Relaxed structures: La3Ni2N3P2

Films of La3Ni2N3P2 with (100) faces were cut to different thicknesses. Each has the bulk's composition, and bare surfaces. Indices refer to the conventional cell of the ordered crystal (I4/mmm). The in-plane lattice was held at the bulk's, and all atoms relaxed.

La3Ni2N3P2 (I4/mmm), relaxed in r2SCAN+rVV10:
{"group": "I4/mmm", "cell": {"a": 3.791, "c": 21.36}, "sites": [["La", "2a", 0, 0, 0], ["La", "4e", 0, 0, 0.3766], ["N", "2b", 0, 0, 0.5], ["N", "4e", 0, 0, 0.1151], ["Ni", "4d", 0, 0.5, 0.25], ["P", "4e", 0, 0, 0.1951]]}

The (100) surface of La3Ni2N3P2 (I4/mmm), 3.8 Å film, relaxed in r2SCAN:
20
Lattice="21.4017 0 0 0 3.8037 0 0 0 14.8835" pbc="T T F"
La 10.701 1.902 5.926
P 6.587 1.902 6.455
P 14.815 1.902 6.455
N 8.331 1.902 6.557
N 13.071 1.902 6.557
Ni 5.662 0 6.79
Ni 15.74 0 6.79
La 2.341 1.902 6.922
La 19.06 1.902 6.922
N 10.701 0 7.256
N 0 1.902 7.627
La 8.359 0 7.961
La 13.042 0 7.961
Ni 5.039 1.902 8.093
Ni 16.363 1.902 8.093
N 2.37 0 8.326
N 19.032 0 8.326
P 4.114 0 8.428
P 17.288 0 8.428
La 0 0 8.958

The (100) surface of La3Ni2N3P2 (I4/mmm), 3.8 Å film, relaxed in PBEsol:
20
Lattice="21.2789 0 0 0 3.7667 0 0 0 14.8835" pbc="T T F"
La 10.639 1.883 5.986
P 6.503 1.883 6.391
P 14.776 1.883 6.391
N 8.256 1.883 6.47
N 13.023 1.883 6.47
Ni 5.555 0 6.75
Ni 15.724 0 6.75
La 2.412 1.883 6.997
La 18.867 1.883 6.997
N 10.639 0 7.326
N 0 1.883 7.558
La 8.227 0 7.887
La 13.052 0 7.887
Ni 5.084 1.883 8.134
Ni 16.195 1.883 8.134
N 2.384 0 8.413
N 18.895 0 8.413
P 4.136 0 8.492
P 17.143 0 8.492
La 0 0 8.897

The (100) surface of La3Ni2N3P2 (I4/mmm), 3.8 Å film, relaxed in r2SCAN+rVV10:
20
Lattice="21.3596 0 0 0 3.7906 0 0 0 14.8835" pbc="T T F"
La 10.68 1.895 5.925
P 6.571 1.895 6.447
P 14.789 1.895 6.447
N 8.312 1.895 6.551
N 13.048 1.895 6.551
Ni 5.642 0 6.786
Ni 15.718 0 6.786
La 2.341 1.895 6.919
La 19.019 1.895 6.919
N 10.68 0 7.264
N 0 1.895 7.619
La 8.339 0 7.964
La 13.021 0 7.964
Ni 5.038 1.895 8.097
Ni 16.322 1.895 8.097
N 2.368 0 8.332
N 18.992 0 8.332
P 4.109 0 8.436
P 17.25 0 8.436
La 0 0 8.958

The (100) surface of La3Ni2N3P2 (I4/mmm), 5.7 Å film, relaxed in r2SCAN:
30
Lattice="21.4017 0 0 0 3.8037 0 0 0 16.767" pbc="T T F"
La 2.366 1.902 6.536
P 6.598 1.902 6.464
P 14.804 1.902 6.464
La 19.036 1.902 6.536
N 8.261 1.902 6.642
La 10.701 1.902 6.645
N 13.141 1.902 6.642
Ni 5.518 0 6.703
Ni 15.884 0 6.703
N 0 1.902 6.691
La 0 0 8.384
N 2.414 0 8.384
P 4.131 0 8.384
La 8.019 0 8.384
N 10.701 0 8.384
La 13.382 0 8.384
P 17.271 0 8.384
N 18.988 0 8.384
Ni 5.266 1.902 8.384
Ni 16.136 1.902 8.384
Ni 5.518 0 10.064
Ni 15.884 0 10.064
N 0 1.902 10.076
N 8.261 1.902 10.125
La 10.701 1.902 10.122
N 13.141 1.902 10.125
La 2.366 1.902 10.231
La 19.036 1.902 10.231
P 6.598 1.902 10.303
P 14.804 1.902 10.303

The (100) surface of La3Ni2N3P2 (I4/mmm), 5.7 Å film, relaxed in PBEsol:
30
Lattice="21.2789 0 0 0 3.7667 0 0 0 16.767" pbc="T T F"
P 6.562 1.883 6.47
P 14.717 1.883 6.47
La 2.357 1.883 6.572
La 18.922 1.883 6.572
Ni 5.477 0 6.697
Ni 15.802 0 6.697
N 0 1.883 6.709
N 8.224 1.883 6.655
La 10.639 1.883 6.67
N 13.055 1.883 6.655
La 0 0 8.384
N 2.393 0 8.384
P 4.109 0 8.384
La 7.969 0 8.384
N 10.639 0 8.384
La 13.31 0 8.384
P 17.17 0 8.384
N 18.886 0 8.384
Ni 5.244 1.883 8.384
Ni 16.035 1.883 8.384
Ni 5.477 0 10.07
Ni 15.802 0 10.07
N 0 1.883 10.058
N 8.224 1.883 10.112
La 10.639 1.883 10.097
N 13.055 1.883 10.112
La 2.357 1.883 10.195
La 18.922 1.883 10.195
P 6.562 1.883 10.297
P 14.717 1.883 10.297

The (100) surface of La3Ni2N3P2 (I4/mmm), 5.7 Å film, relaxed in r2SCAN+rVV10:
30
Lattice="21.3596 0 0 0 3.7906 0 0 0 16.767" pbc="T T F"
La 2.365 1.895 6.534
P 6.582 1.895 6.462
P 14.778 1.895 6.462
La 18.994 1.895 6.534
N 8.244 1.895 6.639
La 10.68 1.895 6.646
N 13.116 1.895 6.639
Ni 5.5 0 6.7
Ni 15.86 0 6.7
N 0 1.895 6.695
La 0 0 8.384
N 2.408 0 8.384
P 4.123 0 8.384
La 7.999 0 8.384
N 10.68 0 8.384
La 13.36 0 8.384
P 17.237 0 8.384
N 18.951 0 8.384
Ni 5.257 1.895 8.384
Ni 16.103 1.895 8.384
Ni 5.5 0 10.067
Ni 15.86 0 10.067
N 0 1.895 10.072
N 8.244 1.895 10.128
La 10.68 1.895 10.121
N 13.116 1.895 10.128
La 2.365 1.895 10.233
La 18.994 1.895 10.233
P 6.582 1.895 10.305
P 14.778 1.895 10.305

The (100) surface of La3Ni2N3P2 (I4/mmm), 7.5 Å film, relaxed in r2SCAN:
40
Lattice="21.4017 0 0 0 3.8037 0 0 0 18.6505" pbc="T T F"
P 6.522 1.902 6.358
La 10.701 1.902 6.372
P 14.879 1.902 6.358
N 8.213 1.902 6.527
N 13.188 1.902 6.527
Ni 5.451 0 6.617
Ni 15.951 0 6.617
La 2.412 1.902 6.754
La 18.99 1.902 6.754
N 0 1.902 7.131
N 10.701 0 7.833
La 7.983 0 8.13
La 13.418 0 8.13
Ni 5.312 1.902 8.345
Ni 16.09 1.902 8.345
N 2.438 0 8.41
P 4.177 0 8.381
P 17.224 0 8.381
N 18.964 0 8.41
La 0 0 8.658
La 10.701 1.902 9.993
N 8.263 1.902 10.24
N 13.138 1.902 10.24
Ni 5.389 0 10.306
Ni 16.013 0 10.306
P 6.523 1.902 10.269
P 14.878 1.902 10.269
La 2.717 1.902 10.52
La 18.684 1.902 10.52
N 0 1.902 10.817
N 10.701 0 11.519
La 8.289 0 11.896
La 13.113 0 11.896
Ni 5.25 1.902 12.034
Ni 16.152 1.902 12.034
N 2.488 0 12.124
N 18.914 0 12.124
La 0 0 12.279
P 4.178 0 12.292
P 17.223 0 12.292

The (100) surface of La3Ni2N3P2 (I4/mmm), 7.5 Å film, relaxed in PBEsol:
40
Lattice="21.2789 0 0 0 3.7667 0 0 0 18.6505" pbc="T T F"
P 6.502 1.883 6.376
La 10.639 1.883 6.409
P 14.777 1.883 6.376
N 8.181 1.883 6.534
N 13.097 1.883 6.534
Ni 5.417 0 6.631
Ni 15.862 0 6.631
La 2.373 1.883 6.774
La 18.906 1.883 6.774
N 0 1.883 7.129
N 10.639 0 7.88
La 7.942 0 8.18
La 13.337 0 8.18
P 4.141 0 8.4
P 17.138 0 8.4
Ni 5.285 1.883 8.356
Ni 15.994 1.883 8.356
N 2.413 0 8.456
N 18.866 0 8.456
La 0 0 8.687
La 10.639 1.883 9.964
N 8.226 1.883 10.194
N 13.052 1.883 10.194
Ni 5.355 0 10.295
Ni 15.924 0 10.295
P 6.499 1.883 10.25
P 14.78 1.883 10.25
La 2.698 1.883 10.471
La 18.581 1.883 10.471
N 0 1.883 10.771
N 10.639 0 11.522
La 8.267 0 11.876
La 13.012 0 11.876
Ni 5.223 1.883 12.019
Ni 16.056 1.883 12.019
N 2.458 0 12.116
N 18.821 0 12.116
La 0 0 12.242
P 4.138 0 12.274
P 17.141 0 12.274

The (100) surface of La3Ni2N3P2 (I4/mmm), 7.5 Å film, relaxed in r2SCAN+rVV10:
40
Lattice="21.3596 0 0 0 3.7906 0 0 0 18.6505" pbc="T T F"
P 6.512 1.895 6.363
La 10.68 1.895 6.376
P 14.847 1.895 6.363
N 8.199 1.895 6.526
N 13.161 1.895 6.526
Ni 5.436 0 6.623
Ni 15.923 0 6.623
La 2.397 1.895 6.749
La 18.963 1.895 6.749
N 0 1.895 7.13
N 10.68 0 7.851
La 7.968 0 8.149
La 13.391 0 8.149
N 2.43 0 8.427
P 4.165 0 8.386
P 17.195 0 8.386
N 18.93 0 8.427
Ni 5.303 1.895 8.351
Ni 16.057 1.895 8.351
La 0 0 8.673
La 10.68 1.895 9.978
N 8.25 1.895 10.223
N 13.11 1.895 10.223
Ni 5.377 0 10.3
Ni 15.983 0 10.3
P 6.515 1.895 10.265
P 14.845 1.895 10.265
La 2.711 1.895 10.502
La 18.648 1.895 10.502
N 0 1.895 10.8
N 10.68 0 11.521
La 8.283 0 11.902
La 13.077 0 11.902
Ni 5.243 1.895 12.028
Ni 16.116 1.895 12.028
N 2.481 0 12.125
N 18.879 0 12.125
La 0 0 12.274
P 4.167 0 12.288
P 17.192 0 12.288
